Relaxed structures from a DFT study of Cu on Zn's site next to F on O's site in ZnO (P63mc)

They can include metastable forms and reference structures, such as a clean host or a free molecule. Learned potentials proposed many of the starting structures, and made any amorphous part.

A periodic cell (CuFO149Zn149), relaxed in DD-r2SCAN (23.1% exact exchange):
300
Lattice="16.1289 0 0 -8.0644 13.968 0 0 0 15.5288" pbc="T T T"
Zn -0.015 1.88 0.001
Zn 3.259 1.892 0.026
Zn 4.847 4.668 0.001
Zn -3.215 7.431 -0.001
Zn 6.445 7.436 0.001
Zn -4.842 10.096 0.043
Zn -1.604 10.238 0
Zn 8.055 10.199 0.026
Zn 0.021 13.037 -0.001
Zn 6.428 13.041 0.001
Zn -3.1 13.113 0.043
O -0.01 1.88 1.973
O 3.238 1.873 1.989
O 6.449 1.858 1.967
O 9.673 1.863 1.967
O 12.897 1.866 1.967
O -1.62 4.665 1.969
O 1.613 4.661 1.964
O 4.843 4.658 1.972
O 8.065 4.656 1.968
O 11.288 4.659 1.967
O 3.225 7.45 1.966
O 6.451 7.444 1.972
O -3.229 7.458 1.968
O -0.003 7.452 1.966
O 9.679 7.454 1.967
O -4.836 10.245 1.966
O -1.616 10.245 1.969
O 1.608 10.244 1.966
O 4.834 10.24 1.964
O 8.061 10.226 1.989
O -6.464 13.044 1.997
O -3.227 13.033 1.966
O -0.009 13.035 1.968
O 3.214 13.038 1.969
O 6.432 13.036 1.973
Zn 1.608 0.917 2.557
Zn 4.835 0.934 2.605
Zn 8.064 0.931 2.587
Zn 11.289 0.931 2.584
Zn 14.517 0.931 2.578
Zn -0.002 3.734 2.585
Zn 3.223 3.735 2.591
Zn 6.451 3.724 2.587
Zn 9.678 3.724 2.586
Zn 12.902 3.725 2.584
Zn -1.615 6.523 2.588
Zn 1.611 6.521 2.581
Zn 4.836 6.52 2.588
Zn 8.065 6.519 2.587
Zn 11.29 6.519 2.587
Zn -3.221 9.315 2.602
Zn 0 9.311 2.586
Zn 3.223 9.312 2.581
Zn 6.441 9.309 2.591
Zn 9.673 9.313 2.605
Zn -4.882 12.13 2.558
Zn -1.613 12.1 2.602
Zn 1.608 12.105 2.588
Zn 4.829 12.102 2.585
Zn 8.074 12.116 2.557
O -4.833 12.102 4.547
O 1.612 0.942 4.551
O 4.842 0.928 4.568
O 8.064 0.931 4.556
O 11.286 0.932 4.555
O 14.51 0.934 4.552
O -0.003 3.734 4.556
O 3.226 3.732 4.56
O 6.452 3.724 4.557
O 9.676 3.725 4.556
O 12.9 3.727 4.555
O -1.616 6.523 4.557
O 1.611 6.522 4.553
O 4.837 6.519 4.558
O 8.065 6.518 4.557
O 11.29 6.519 4.556
O -3.227 9.313 4.565
O -0.003 9.313 4.556
O 3.221 9.312 4.553
O 6.445 9.307 4.56
O 9.681 9.31 4.568
O -1.615 12.106 4.565
O 1.607 12.106 4.557
O 4.829 12.103 4.556
O 8.055 12.101 4.551
Zn -6.456 13.039 5.14
Zn -0.002 1.865 5.157
Zn 3.22 1.865 5.164
Zn 6.453 1.864 5.177
Zn 9.677 1.863 5.173
Zn 12.901 1.863 5.168
Zn -1.616 4.658 5.172
Zn 1.61 4.66 5.171
Zn 4.84 4.657 5.174
Zn 8.064 4.656 5.174
Zn 11.289 4.656 5.173
Zn -3.229 7.449 5.178
Zn 6.451 7.447 5.174
Zn 9.677 7.447 5.177
Zn -0.001 7.45 5.173
Zn 3.224 7.45 5.172
Zn -1.612 10.242 5.18
Zn 1.612 10.243 5.173
Zn 4.834 10.243 5.171
Zn 8.059 10.247 5.164
Zn -4.839 10.253 5.179
Zn -3.235 13.032 5.179
Zn -0.001 13.039 5.178
Zn 3.222 13.038 5.172
Zn 6.448 13.036 5.157
O -0.004 1.866 7.133
O 3.228 1.866 7.138
O 6.455 1.864 7.147
O 9.676 1.863 7.144
O 12.899 1.864 7.14
O -1.616 4.658 7.142
O 1.611 4.659 7.141
O 4.84 4.657 7.144
O 8.065 4.655 7.144
O 11.289 4.656 7.144
O -3.227 7.449 7.148
O 6.451 7.447 7.144
O 9.677 7.446 7.147
O -0.001 7.45 7.144
O 3.224 7.45 7.143
O -1.612 10.242 7.15
O 1.612 10.243 7.144
O 4.835 10.243 7.141
O 8.062 10.239 7.138
O -6.45 13.036 7.127
O 0 13.037 7.148
O 3.222 13.038 7.142
O 6.446 13.038 7.133
O -4.838 10.245 7.153
O -3.227 13.035 7.153
Zn 1.609 0.933 7.736
Zn 14.515 0.932 7.748
Zn 8.061 12.107 7.736
Zn 4.838 0.936 7.752
Zn 8.066 0.932 7.763
Zn 11.29 0.931 7.758
Zn -0.001 3.725 7.753
Zn 3.224 3.728 7.753
Zn 6.451 3.727 7.761
Zn 9.677 3.724 7.761
Zn 12.903 3.724 7.758
Zn -1.612 6.518 7.761
Zn 1.613 6.519 7.761
Zn 4.837 6.519 7.76
Zn 8.062 6.517 7.761
Zn 11.29 6.516 7.763
Zn -3.225 9.31 7.761
Zn 0.002 9.31 7.762
Zn 3.225 9.312 7.761
Zn 6.448 9.311 7.753
Zn 9.673 9.31 7.752
Zn -4.846 12.109 7.763
Zn -1.611 12.105 7.761
Zn 1.614 12.105 7.761
Zn 4.838 12.106 7.753
O 1.611 0.936 9.71
O 4.842 0.935 9.726
O 8.066 0.931 9.734
O 11.29 0.931 9.729
O 14.515 0.931 9.72
O 0.001 3.727 9.724
O 3.225 3.729 9.723
O 6.452 3.727 9.731
O 9.678 3.724 9.732
O 12.903 3.724 9.729
O -1.611 6.517 9.732
O 1.613 6.518 9.731
O 4.837 6.519 9.73
O 8.063 6.517 9.731
O 11.291 6.516 9.734
O -3.222 9.308 9.735
O 0.002 9.311 9.733
O 3.226 9.311 9.731
O 6.447 9.31 9.723
O 9.675 9.306 9.726
O -4.838 12.105 9.747
O -1.608 12.104 9.735
O 1.615 12.104 9.732
O 4.837 12.104 9.724
O 8.059 12.104 9.71
Zn -0.002 1.863 10.338
Zn 3.222 1.866 10.332
Zn 6.455 1.866 10.345
Zn 9.681 1.862 10.348
Zn 12.906 1.861 10.344
Zn -1.611 4.653 10.345
Zn 1.613 4.655 10.347
Zn 4.836 4.657 10.346
Zn 8.065 4.655 10.347
Zn 11.292 4.653 10.348
Zn -3.224 7.443 10.347
Zn 0.002 7.447 10.348
Zn 3.226 7.449 10.348
Zn 9.675 7.445 10.346
Zn 6.449 7.451 10.346
Zn -4.841 10.228 10.329
Zn -1.609 10.24 10.347
Zn 1.616 10.242 10.348
Zn 4.839 10.244 10.347
Zn 8.059 10.244 10.332
Zn -6.471 13.048 10.317
Zn -3.214 13.046 10.329
Zn 0.007 13.038 10.347
Zn 3.229 13.037 10.345
Zn 6.449 13.038 10.338
O -0.002 1.861 12.305
O 3.233 1.865 12.298
O 6.457 1.864 12.318
O 9.679 1.862 12.319
O 12.903 1.862 12.315
O -1.612 4.654 12.315
O 1.614 4.653 12.317
O 4.839 4.656 12.315
O 8.067 4.654 12.318
O 11.292 4.654 12.319
O -3.225 7.446 12.319
O 0.001 7.449 12.319
O 3.225 7.45 12.318
O 6.452 7.449 12.315
O 9.678 7.443 12.318
O -4.84 10.234 12.318
O -1.612 10.243 12.32
O 1.614 10.242 12.319
O 4.841 10.244 12.317
O 8.065 10.236 12.298
O -6.46 13.041 12.297
O -3.219 13.042 12.318
O 0.003 13.037 12.319
O 3.228 13.037 12.315
O 6.451 13.039 12.305
Zn -4.849 12.112 12.767
Zn 1.616 0.942 12.94
Zn 4.837 0.947 12.923
Zn 8.068 0.932 12.935
Zn 11.294 0.93 12.935
Zn 14.519 0.929 12.933
Zn 0.001 3.718 12.936
Zn 3.226 3.721 12.939
Zn 6.451 3.729 12.932
Zn 9.679 3.723 12.935
Zn 12.906 3.721 12.934
Zn -1.609 6.512 12.932
Zn 1.615 6.514 12.936
Zn 4.838 6.518 12.933
Zn 8.06 6.516 12.932
Zn 11.291 6.514 12.935
Zn -3.219 9.305 12.93
Zn 0.005 9.309 12.936
Zn 3.23 9.312 12.936
Zn 6.454 9.313 12.939
Zn 9.663 9.305 12.923
Zn -1.604 12.103 12.93
Zn 1.62 12.104 12.932
Zn 4.844 12.107 12.936
Zn 8.056 12.097 12.94
F -4.628 11.983 14.82
O 4.853 0.939 14.898
O 8.065 0.929 14.908
O 11.283 0.932 14.906
O 14.499 0.941 14.902
O 1.653 1.101 14.879
O -0.011 3.746 14.904
O 3.244 3.749 14.906
O 6.455 3.73 14.905
O 9.677 3.725 14.907
O 12.898 3.73 14.906
O -1.609 6.52 14.903
O 1.614 6.519 14.906
O 4.836 6.52 14.903
O 8.061 6.512 14.905
O 11.292 6.519 14.908
O -3.213 9.3 14.904
O 0.002 9.311 14.907
O 3.226 9.31 14.906
O 6.439 9.283 14.906
O 9.678 9.295 14.898
O 7.937 11.985 14.879
O -1.597 12.1 14.904
O 1.613 12.1 14.903
O 4.815 12.104 14.904
Cu -6.937 13.317 15.392
Zn 6.468 1.881 15.526
Zn 9.678 1.864 15.525
Zn 12.894 1.867 15.525
Zn -1.618 4.659 15.527
Zn 1.615 4.651 15.519
Zn 8.067 4.654 15.527
Zn 11.289 4.654 15.525
Zn 0.005 7.447 15.523
Zn 3.226 7.449 15.522
Zn 9.67 7.426 15.526
Zn 1.618 10.24 15.523
Zn 4.844 10.244 15.519
Zn 3.22 13.039 15.527

A periodic cell (CuFO149Zn149, charge +1, net moment 1 μB), relaxed in r2SCAN:
300
Lattice="16.1778 0 0 -8.0889 14.0103 0 0 0 15.6339" pbc="T T T"
Zn -0.022 1.918 0.015
Zn 3.282 1.911 0.031
Zn 6.496 1.888 -0.001
Zn -1.622 4.678 0
Zn 1.624 4.682 0.001
Zn 4.862 4.682 0.001
Zn 9.701 7.44 -0.001
Zn -3.224 7.453 -0.001
Zn 6.465 7.458 0.001
Zn -4.853 10.112 0.044
Zn 8.075 10.212 0.031
Zn -1.605 10.266 0.005
Zn 4.846 10.263 0.001
Zn 0.022 13.075 -0.001
Zn 3.226 13.075 0
Zn 6.416 13.069 0.015
Zn -3.096 13.157 0.043
Cu -6.856 13.298 0.026
O -6.512 13.1 1.896
O -0.005 1.877 1.984
O 3.24 1.872 1.996
O 6.467 1.864 1.974
O 9.705 1.866 1.972
O 12.943 1.868 1.974
O -1.622 4.677 1.976
O 1.617 4.672 1.977
O 4.855 4.67 1.978
O 8.09 4.669 1.974
O 11.325 4.672 1.972
O -3.242 7.486 1.974
O -0.005 7.476 1.974
O 3.234 7.473 1.975
O 6.472 7.471 1.978
O 9.708 7.477 1.974
O -4.865 10.289 1.972
O -1.629 10.28 1.978
O 1.612 10.277 1.974
O 4.851 10.274 1.977
O 8.088 10.269 1.995
O -3.255 13.079 1.972
O -0.015 13.075 1.974
O 3.228 13.076 1.976
O 6.461 13.076 1.984
Zn 4.857 0.945 2.631
Zn 8.091 0.935 2.606
Zn 11.324 0.935 2.605
Zn 14.554 0.937 2.614
Zn 1.614 0.956 2.615
Zn 6.473 3.737 2.607
Zn 9.709 3.735 2.602
Zn 12.941 3.736 2.605
Zn -0.004 3.751 2.615
Zn 3.235 3.751 2.617
Zn -1.623 6.545 2.606
Zn 1.614 6.543 2.604
Zn 4.851 6.539 2.607
Zn 8.089 6.535 2.607
Zn 11.324 6.536 2.606
Zn -3.236 9.345 2.622
Zn -0.003 9.342 2.605
Zn 3.229 9.34 2.604
Zn 6.458 9.333 2.617
Zn 9.699 9.331 2.631
Zn -1.623 12.14 2.622
Zn 1.609 12.143 2.606
Zn 4.838 12.138 2.615
Zn 8.068 12.135 2.615
Zn -4.892 12.164 2.568
O -4.875 12.154 4.544
O 1.615 0.929 4.581
O 4.849 0.931 4.597
O 8.086 0.934 4.581
O 11.325 0.934 4.581
O 14.561 0.933 4.587
O -0.002 3.737 4.588
O 3.232 3.737 4.59
O 6.47 3.734 4.582
O 9.706 3.736 4.579
O 12.942 3.735 4.581
O -1.624 6.543 4.582
O 1.614 6.54 4.58
O 4.852 6.539 4.582
O 8.09 6.54 4.582
O 11.322 6.54 4.581
O -0.007 9.344 4.58
O 3.232 9.342 4.58
O 6.469 9.342 4.59
O 9.706 9.345 4.597
O -3.247 9.351 4.59
O -1.633 12.147 4.59
O 1.61 12.145 4.582
O 4.851 12.143 4.588
O 8.091 12.147 4.581
Zn -0.004 1.871 5.218
Zn 3.23 1.872 5.22
Zn 6.473 1.869 5.216
Zn 9.706 1.868 5.208
Zn 12.94 1.869 5.213
Zn -1.622 4.674 5.212
Zn 1.615 4.676 5.215
Zn 4.854 4.672 5.212
Zn 8.089 4.67 5.208
Zn 11.324 4.67 5.208
Zn -3.241 7.476 5.212
Zn -0.003 7.474 5.208
Zn 3.233 7.473 5.208
Zn 6.47 7.47 5.212
Zn 9.706 7.47 5.216
Zn -4.86 10.293 5.218
Zn -1.62 10.275 5.217
Zn 1.614 10.275 5.208
Zn 4.847 10.274 5.215
Zn 8.083 10.277 5.22
Zn -6.477 13.08 5.234
Zn -3.255 13.072 5.218
Zn -0.006 13.079 5.212
Zn 3.23 13.077 5.212
Zn 6.466 13.078 5.218
O 0.001 1.866 7.195
O 3.231 1.867 7.196
O 6.47 1.867 7.192
O 9.707 1.867 7.185
O 12.945 1.866 7.191
O -1.618 4.67 7.189
O 1.616 4.67 7.192
O 4.853 4.67 7.188
O 8.09 4.669 7.185
O 11.325 4.669 7.185
O -3.238 7.475 7.189
O -0.002 7.473 7.185
O 3.234 7.473 7.185
O 6.471 7.472 7.188
O 9.707 7.474 7.192
O -4.857 10.287 7.197
O -1.621 10.276 7.192
O 1.616 10.275 7.185
O 4.852 10.276 7.192
O 8.087 10.279 7.196
O -6.471 13.076 7.207
O -3.248 13.073 7.197
O -0.004 13.077 7.189
O 3.235 13.076 7.189
O 6.473 13.076 7.195
Zn 1.615 0.939 7.83
Zn 4.853 0.937 7.815
Zn 8.092 0.935 7.814
Zn 11.325 0.935 7.814
Zn 14.559 0.934 7.824
Zn -0.002 3.737 7.818
Zn 3.235 3.74 7.815
Zn 6.472 3.738 7.813
Zn 9.707 3.735 7.812
Zn 12.942 3.735 7.814
Zn -1.618 6.539 7.812
Zn 1.616 6.541 7.812
Zn 4.851 6.539 7.812
Zn 8.087 6.536 7.813
Zn 11.324 6.535 7.814
Zn -3.238 9.34 7.812
Zn 0.001 9.34 7.812
Zn 3.233 9.34 7.812
Zn 6.467 9.338 7.815
Zn 9.704 9.339 7.815
Zn -4.858 12.145 7.849
Zn -1.619 12.144 7.812
Zn 1.617 12.142 7.812
Zn 4.851 12.143 7.818
Zn 8.083 12.142 7.83
O 1.619 0.935 9.813
O 4.855 0.939 9.798
O 8.092 0.934 9.793
O 11.328 0.933 9.793
O 14.566 0.93 9.806
O 0.002 3.733 9.798
O 3.236 3.737 9.794
O 6.472 3.738 9.791
O 9.709 3.735 9.79
O 12.944 3.733 9.793
O -1.616 6.537 9.79
O 1.618 6.538 9.79
O 4.852 6.539 9.79
O 8.088 6.536 9.791
O 11.326 6.535 9.793
O -3.234 9.338 9.795
O 0.001 9.339 9.791
O 3.235 9.34 9.79
O 6.47 9.338 9.794
O 9.703 9.336 9.798
O -4.857 12.144 9.84
O -1.615 12.142 9.795
O 1.62 12.141 9.79
O 4.857 12.142 9.798
O 8.089 12.141 9.813
Zn -0.003 1.873 10.433
Zn 3.239 1.877 10.421
Zn 6.48 1.874 10.415
Zn 9.711 1.868 10.417
Zn 12.943 1.867 10.42
Zn -1.618 4.67 10.415
Zn 1.619 4.674 10.417
Zn 4.856 4.673 10.415
Zn 8.092 4.668 10.415
Zn 11.326 4.666 10.417
Zn -3.233 7.464 10.414
Zn 0.002 7.471 10.415
Zn 3.235 7.472 10.416
Zn 6.47 7.468 10.415
Zn 9.706 7.461 10.415
Zn -4.854 10.252 10.409
Zn -1.612 10.271 10.413
Zn 1.619 10.273 10.415
Zn 4.851 10.271 10.417
Zn 8.083 10.266 10.421
Zn -6.489 13.086 10.432
Zn -3.216 13.088 10.409
Zn 0.008 13.078 10.414
Zn 3.235 13.076 10.415
Zn 6.465 13.076 10.433
O 0.011 1.864 12.419
O 3.242 1.872 12.406
O 6.481 1.871 12.396
O 9.714 1.866 12.397
O 12.951 1.863 12.402
O -1.616 4.667 12.395
O 1.621 4.671 12.397
O 4.858 4.67 12.395
O 8.095 4.666 12.394
O 11.329 4.664 12.397
O -3.234 7.467 12.395
O 0.001 7.472 12.395
O 3.237 7.471 12.394
O 6.473 7.468 12.395
O 9.709 7.462 12.396
O -4.854 10.26 12.411
O -1.617 10.273 12.395
O 1.619 10.274 12.395
O 4.854 10.271 12.397
O 8.088 10.267 12.406
O -6.48 13.081 12.447
O -3.224 13.084 12.411
O 0.005 13.078 12.395
O 3.238 13.076 12.395
O 6.48 13.068 12.419
Zn -4.845 12.137 12.853
Zn 8.099 0.935 13.021
Zn 11.329 0.932 13.023
Zn 14.562 0.933 13.031
Zn 1.633 0.957 13.035
Zn 4.867 0.953 13.015
Zn 0.002 3.746 13.021
Zn 3.24 3.75 13.025
Zn 6.476 3.742 13.019
Zn 9.711 3.733 13.022
Zn 12.946 3.733 13.023
Zn -1.613 6.534 13.018
Zn 1.62 6.54 13.022
Zn 4.852 6.538 13.02
Zn 8.086 6.531 13.019
Zn 11.328 6.528 13.021
Zn -3.219 9.326 13.015
Zn 0.006 9.337 13.02
Zn 3.234 9.337 13.022
Zn 6.462 9.329 13.025
Zn 9.696 9.319 13.015
Zn -1.598 12.135 13.015
Zn 1.624 12.14 13.018
Zn 4.846 12.135 13.021
Zn 8.076 12.117 13.035
O 4.861 0.944 14.998
O 8.092 0.93 15.002
O 11.331 0.93 15.003
O 14.578 0.923 15.013
O 1.656 1.001 15.039
O 6.473 3.741 14.999
O 9.71 3.734 15.002
O 12.949 3.732 15.003
O 0.002 3.756 15.001
O 3.244 3.752 15.004
O -1.612 6.54 14.997
O 1.618 6.542 15
O 4.85 6.54 14.999
O 8.085 6.533 14.999
O 11.329 6.537 15.002
O -3.224 9.336 14.997
O 0 9.34 15
O 3.232 9.337 15
O 6.461 9.325 15.004
O 9.701 9.328 14.998
F -4.742 12.078 14.961
O -1.609 12.134 14.997
O 1.618 12.136 14.997
O 4.836 12.13 15.001
O 8.05 12.075 15.039
Zn 9.715 1.867 15.629
Zn 12.945 1.866 15.631
Zn 8.095 4.666 15.631
Zn 11.329 4.663 15.629
Zn 0.005 7.473 15.631
Zn 3.235 7.472 15.631
Zn 1.62 10.27 15.631

A periodic cell (CuFO149Zn149), relaxed in r2SCAN:
300
Lattice="16.1778 0 0 -8.0889 14.0103 0 0 0 15.6339" pbc="T T T"
Zn -0.016 1.902 0.008
Zn 3.274 1.904 0.028
Zn 6.492 1.887 -0.001
Zn -1.622 4.676 0
Zn 4.862 4.682 0.002
Zn 8.094 4.667 -0.002
Zn 9.7 7.444 -0.001
Zn -3.225 7.454 -0.001
Zn 6.465 7.459 0.002
Zn -4.856 10.118 0.044
Zn 8.077 10.222 0.028
Zn -1.607 10.268 0.004
Zn 0.021 13.076 -0.001
Zn 3.228 13.077 0
Zn 6.433 13.072 0.008
Zn -3.101 13.156 0.044
O -6.503 13.094 1.918
O -0.006 1.881 1.982
O 3.242 1.875 1.996
O 6.467 1.864 1.974
O 9.704 1.867 1.974
O 12.94 1.869 1.974
O -1.622 4.678 1.976
O 1.617 4.674 1.975
O 4.855 4.671 1.979
O 8.089 4.669 1.975
O 11.324 4.672 1.974
O -3.241 7.484 1.975
O -0.004 7.476 1.974
O 3.234 7.473 1.974
O 6.471 7.469 1.979
O 9.708 7.477 1.974
O -4.859 10.285 1.973
O -1.625 10.278 1.977
O 1.612 10.276 1.974
O 4.85 10.273 1.975
O 8.086 10.265 1.996
O -3.248 13.076 1.973
O -0.013 13.075 1.975
O 3.226 13.076 1.976
O 6.457 13.075 1.982
Zn 1.613 0.932 2.594
Zn 4.853 0.941 2.627
Zn 8.089 0.934 2.605
Zn 11.324 0.934 2.604
Zn 14.559 0.934 2.605
Zn -0.003 3.747 2.609
Zn 3.234 3.747 2.613
Zn 6.472 3.736 2.606
Zn 9.708 3.735 2.603
Zn 12.942 3.736 2.604
Zn -1.622 6.544 2.606
Zn 1.615 6.542 2.602
Zn 4.851 6.539 2.607
Zn 8.089 6.537 2.606
Zn 11.324 6.537 2.605
Zn -3.236 9.346 2.621
Zn -0.002 9.341 2.605
Zn 3.231 9.34 2.602
Zn 6.46 9.336 2.613
Zn 9.7 9.337 2.627
Zn -1.623 12.139 2.621
Zn 1.61 12.142 2.606
Zn 4.842 12.139 2.609
Zn 8.088 12.146 2.594
Zn -4.905 12.172 2.564
O 1.615 0.935 4.576
O 4.852 0.932 4.595
O 8.087 0.934 4.581
O 11.323 0.934 4.581
O 14.558 0.935 4.582
O -0.003 3.741 4.585
O 3.234 3.74 4.588
O 6.471 3.735 4.582
O 9.706 3.736 4.58
O 12.941 3.737 4.581
O -1.623 6.543 4.582
O 1.614 6.541 4.58
O 4.852 6.539 4.583
O 8.089 6.539 4.582
O 11.323 6.539 4.581
O -3.243 9.347 4.59
O -0.006 9.343 4.581
O 3.231 9.341 4.58
O 6.467 9.339 4.588
O 9.708 9.342 4.595
O -4.864 12.148 4.552
O -1.627 12.145 4.59
O 1.611 12.144 4.582
O 4.848 12.142 4.585
O 8.086 12.143 4.576
Zn -0.002 1.87 5.205
Zn 3.229 1.87 5.209
Zn 6.472 1.869 5.215
Zn 9.706 1.869 5.208
Zn 12.941 1.869 5.209
Zn -1.621 4.673 5.209
Zn 1.615 4.674 5.211
Zn 4.854 4.671 5.211
Zn 8.089 4.67 5.208
Zn 11.323 4.67 5.208
Zn -3.24 7.474 5.213
Zn -0.002 7.474 5.209
Zn 3.233 7.473 5.208
Zn 6.47 7.47 5.211
Zn 9.706 7.47 5.215
Zn -4.858 10.292 5.214
Zn -1.619 10.275 5.216
Zn 1.615 10.275 5.209
Zn 4.848 10.274 5.211
Zn 8.083 10.279 5.209
Zn -6.476 13.079 5.208
Zn -3.253 13.071 5.214
Zn -0.004 13.079 5.213
Zn 3.231 13.077 5.21
Zn 6.468 13.076 5.205
O -0.002 1.869 7.185
O 3.233 1.869 7.188
O 6.472 1.868 7.191
O 9.706 1.868 7.186
O 12.942 1.868 7.187
O -1.62 4.671 7.187
O 1.616 4.672 7.188
O 4.854 4.671 7.188
O 8.09 4.669 7.186
O 11.324 4.67 7.186
O -3.238 7.474 7.19
O -0.002 7.473 7.186
O 3.234 7.473 7.185
O 6.471 7.471 7.188
O 9.707 7.471 7.191
O -4.855 10.282 7.195
O -1.619 10.275 7.192
O 1.616 10.275 7.186
O 4.85 10.275 7.188
O 8.087 10.275 7.188
O -6.471 13.076 7.19
O -3.244 13.073 7.195
O -0.002 13.077 7.19
O 3.233 13.077 7.187
O 6.469 13.077 7.185
Zn 1.614 0.937 7.811
Zn 4.852 0.937 7.809
Zn 8.091 0.935 7.815
Zn 11.324 0.934 7.813
Zn 14.559 0.934 7.812
Zn -0.002 3.737 7.812
Zn 3.234 3.739 7.81
Zn 6.471 3.738 7.813
Zn 9.707 3.736 7.813
Zn 12.942 3.735 7.813
Zn -1.618 6.539 7.813
Zn 1.617 6.54 7.813
Zn 4.851 6.539 7.812
Zn 8.087 6.536 7.813
Zn 11.324 6.535 7.815
Zn -3.237 9.34 7.813
Zn 0.001 9.339 7.814
Zn 3.233 9.34 7.813
Zn 6.468 9.339 7.81
Zn 9.703 9.339 7.809
Zn -4.86 12.146 7.834
Zn -1.619 12.143 7.812
Zn 1.617 12.142 7.813
Zn 4.852 12.143 7.812
Zn 8.084 12.143 7.811
O 1.617 0.937 9.794
O 4.856 0.939 9.792
O 8.091 0.934 9.793
O 11.326 0.934 9.791
O 14.562 0.933 9.793
O 0.001 3.736 9.791
O 3.236 3.739 9.789
O 6.472 3.738 9.791
O 9.708 3.735 9.791
O 12.943 3.734 9.791
O -1.616 6.537 9.791
O 1.618 6.538 9.791
O 4.852 6.539 9.79
O 8.087 6.536 9.791
O 11.325 6.535 9.793
O -3.234 9.337 9.794
O 0.001 9.339 9.792
O 3.235 9.34 9.791
O 6.468 9.338 9.789
O 9.704 9.335 9.792
O -4.856 12.144 9.824
O -1.615 12.142 9.794
O 1.619 12.141 9.791
O 4.854 12.141 9.791
O 8.086 12.141 9.794
Zn -0.003 1.872 10.42
Zn 3.236 1.875 10.411
Zn 6.477 1.873 10.415
Zn 9.71 1.868 10.418
Zn 12.943 1.867 10.418
Zn -1.618 4.669 10.415
Zn 1.618 4.671 10.417
Zn 4.854 4.672 10.415
Zn 8.091 4.669 10.417
Zn 11.326 4.666 10.418
Zn -3.234 7.465 10.416
Zn 0.002 7.471 10.417
Zn 3.235 7.472 10.417
Zn 6.469 7.47 10.415
Zn 9.705 7.464 10.415
Zn -4.855 10.256 10.405
Zn -1.614 10.272 10.414
Zn 1.619 10.273 10.417
Zn 4.852 10.273 10.417
Zn 8.083 10.27 10.411
Zn -6.49 13.087 10.414
Zn -3.221 13.087 10.405
Zn 0.007 13.078 10.416
Zn 3.236 13.076 10.415
Zn 6.466 13.076 10.42
O 0.004 1.867 12.4
O 3.242 1.873 12.39
O 6.479 1.87 12.395
O 9.711 1.867 12.397
O 12.947 1.865 12.397
O -1.617 4.668 12.394
O 1.62 4.669 12.396
O 4.856 4.67 12.394
O 8.093 4.667 12.395
O 11.328 4.666 12.397
O -3.235 7.468 12.396
O 0.001 7.471 12.396
O 3.236 7.472 12.395
O 6.472 7.469 12.394
O 9.708 7.464 12.395
O -4.855 10.262 12.404
O -1.617 10.274 12.396
O 1.618 10.273 12.396
O 4.855 10.273 12.396
O 8.088 10.265 12.39
O -6.482 13.082 12.416
O -3.226 13.083 12.404
O 0.004 13.077 12.396
O 3.237 13.077 12.394
O 6.474 13.073 12.4
Zn -4.855 12.143 12.855
Zn 8.096 0.935 13.022
Zn 11.329 0.932 13.023
Zn 14.563 0.932 13.025
Zn 1.628 0.955 13.03
Zn 4.859 0.952 13.013
Zn 0.001 3.739 13.022
Zn 3.239 3.743 13.026
Zn 6.474 3.741 13.02
Zn 9.71 3.734 13.023
Zn 12.946 3.732 13.023
Zn -1.614 6.534 13.019
Zn 1.619 6.538 13.023
Zn 4.853 6.538 13.021
Zn 8.086 6.533 13.02
Zn 11.327 6.531 13.022
Zn -3.224 9.33 13.016
Zn 0.005 9.337 13.022
Zn 3.237 9.339 13.023
Zn 6.467 9.334 13.026
Zn 9.694 9.326 13.013
Zn -1.603 12.137 13.016
Zn 1.623 12.141 13.019
Zn 4.851 12.14 13.022
Zn 8.076 12.123 13.03
F -4.7 12.053 14.942
O 4.864 0.944 14.995
O 8.091 0.931 15.003
O 11.326 0.932 15.002
O 14.564 0.931 15.004
O 1.657 1.049 15.002
O 6.474 3.742 15
O 9.709 3.734 15.002
O 12.944 3.735 15.002
O -0.004 3.756 15
O 3.248 3.756 15.002
O -1.613 6.54 14.998
O 1.618 6.54 15.001
O 4.85 6.54 14.998
O 8.085 6.532 15
O 11.328 6.537 15.003
O -3.223 9.333 14.997
O 0.001 9.34 15.001
O 3.234 9.338 15.001
O 6.46 9.319 15.002
O 9.703 9.326 14.995
O 8.009 12.05 15.002
O -1.606 12.135 14.997
O 1.619 12.137 14.998
O 4.834 12.135 15
Zn 9.712 1.868 15.63
Zn 12.942 1.868 15.631
Zn 1.622 4.674 15.63
Zn 11.327 4.665 15.63
Zn 0.005 7.471 15.63
Zn 3.235 7.472 15.63
Zn 1.621 10.27 15.63
Zn 4.852 10.268 15.63
Cu -6.897 13.322 15.591
